Relaxed crystal structures

Ba10V6O25 (P-6), relaxed in HSE06:
{"group": "P-6", "cell": {"a": 10.523, "c": 7.849}, "sites": [["Ba", "2h", "1/3", "2/3", 0.2447], ["Ba", "2i", "2/3", "1/3", 0.2464], ["Ba", "3j", 0.2256, 0.9904, 0], ["Ba", "3k", 0.7335, 0.0133, 0.5], ["V", "3j", 0.4099, 0.3757, 0], ["V", "3k", 0.6095, 0.6427, 0.5], ["O", "3j", 0.3381, 0.4895, 0], ["O", "3k", 0.6779, 0.5256, 0.5], ["O", "3j", 0.596, 0.4688, 0], ["O", "3k", 0.421, 0.5469, 0.5], ["O", "6l", 0.3565, 0.2667, 0.1756], ["O", "6l", 0.6668, 0.7564, 0.3304], ["O", "1a", 0, 0, 0]]}

Ba7V4O17 (R-3m), relaxed in HSE06:
{"group": "R-3m", "cell": {"a": 7.881, "c": 28.457}, "sites": [["Ba", "3a", 0, 0, 0], ["Ba", "18h", 0.4995, 0.5005, 0.0999], ["V", "6c", 0, 0, 0.1219], ["V", "6c", 0, 0, 0.3443], ["O", "6c", 0, 0, 0.1818], ["O", "6c", 0, 0, 0.2842], ["O", "18h", 0.8838, 0.1162, 0.1012], ["O", "18h", 0.2191, 0.7809, 0.0345], ["O", "3b", 0, 0, 0.5]]}

Ba8O(O2)7 (C2/m), relaxed in HSE06:
{"group": "I2/m", "cell": {"a": 10.758, "b": 10.754, "c": 13.606, "beta": 90}, "sites": [["Ba", "4i", 0.8771, 0, 0.1119], ["Ba", "4i", 0.3721, 0, 0.1235], ["Ba", "4i", 0.3758, 0, 0.6267], ["Ba", "4i", 0.8743, 0, 0.6187], ["Ba", "8j", 0.1251, 0.2472, 0.1243], ["Ba", "8j", 0.6247, 0.2498, 0.1273], ["O", "4i", 0.1252, 0, 0.1015], ["O", "4i", 0.6236, 0, 0.0705], ["O", "4i", 0.6272, 0, 0.1773], ["O", "4i", 0.6245, 0, 0.5734], ["O", "4i", 0.6307, 0, 0.6805], ["O", "4i", 0.1254, 0, 0.5739], ["O", "4i", 0.1186, 0, 0.681], ["O", "8j", 0.8734, 0.2523, 0.07], ["O", "8j", 0.8754, 0.2485, 0.1768], ["O", "8j", 0.3766, 0.2512, 0.0727], ["O", "8j", 0.3747, 0.2556, 0.1798]]}

Ba4O(O2)3 (C2/m), relaxed in HSE06:
{"group": "C2/m", "cell": {"a": 10.769, "b": 10.732, "c": 6.78, "beta": 90.42}, "sites": [["Ba", "4i", 0.875, 0, 0.2028], ["Ba", "4i", 0.3738, 0, 0.2507], ["Ba", "8j", 0.1252, 0.2477, 0.2523], ["O", "4i", 0.1265, 0, 0.1899], ["O", "4i", 0.6216, 0, 0.1447], ["O", "4i", 0.6342, 0, 0.3586], ["O", "8j", 0.8748, 0.2527, 0.1425], ["O", "8j", 0.8765, 0.2405, 0.3562]]}

Ba5O(O2)4 (C2/m), relaxed in HSE06:
{"group": "I2/m", "cell": {"a": 12.712, "b": 10.738, "c": 14.63, "beta": 100.55}, "sites": [["Ba", "4i", 0.8416, 0, 0.0736], ["Ba", "4i", 0.4484, 0, 0.849], ["Ba", "4i", 0.0456, 0, 0.6574], ["Ba", "4i", 0.6465, 0, 0.456], ["Ba", "4i", 0.2482, 0, 0.2492], ["Ba", "8j", 0.0504, 0.2449, 0.1516], ["Ba", "8j", 0.6498, 0.2497, 0.9507], ["Ba", "4f", 0.25, 0.25, 0.75], ["O", "4i", 0.0377, 0, 0.1751], ["O", "4i", 0.2395, 0, 0.7711], ["O", "4i", 0.6264, 0, 0.9926], ["O", "4i", 0.6811, 0, 0.9133], ["O", "4i", 0.8253, 0, 0.5913], ["O", "4i", 0.8648, 0, 0.5037], ["O", "4i", 0.4302, 0, 0.3917], ["O", "4i", 0.4787, 0, 0.3092], ["O", "8j", 0.8277, 0.2565, 0.0944], ["O", "8j", 0.8722, 0.2422, 0.01], ["O", "8j", 0.4291, 0.2517, 0.892], ["O", "8j", 0.4727, 0.2486, 0.8068], ["O", "8j", 0.2296, 0.2506, 0.2933]]}

Ba4O(O2)3 (P4mm), relaxed in PBE0:
{"group": "P4mm", "cell": {"a": 5.376, "c": 6.785}, "sites": [["Ba", "2c", 0.5, 0, 0], ["Ba", "1a", 0, 0, 0.4489], ["Ba", "1b", 0.5, 0.5, 0.5057], ["O", "1a", 0, 0, 0.0657], ["O", "1b", 0.5, 0.5, 0.1073], ["O", "1b", 0.5, 0.5, 0.893], ["O", "2c", 0.5, 0, 0.3906], ["O", "2c", 0.5, 0, 0.6051]]}

Ba4O(O2)3 (P4mm), relaxed in HSE06:
{"group": "P4mm", "cell": {"a": 5.376, "c": 6.791}, "sites": [["Ba", "2c", 0.5, 0, 0], ["Ba", "1a", 0, 0, 0.4483], ["Ba", "1b", 0.5, 0.5, 0.5059], ["O", "1a", 0, 0, 0.0658], ["O", "1b", 0.5, 0.5, 0.1072], ["O", "1b", 0.5, 0.5, 0.893], ["O", "2c", 0.5, 0, 0.3906], ["O", "2c", 0.5, 0, 0.6049]]}
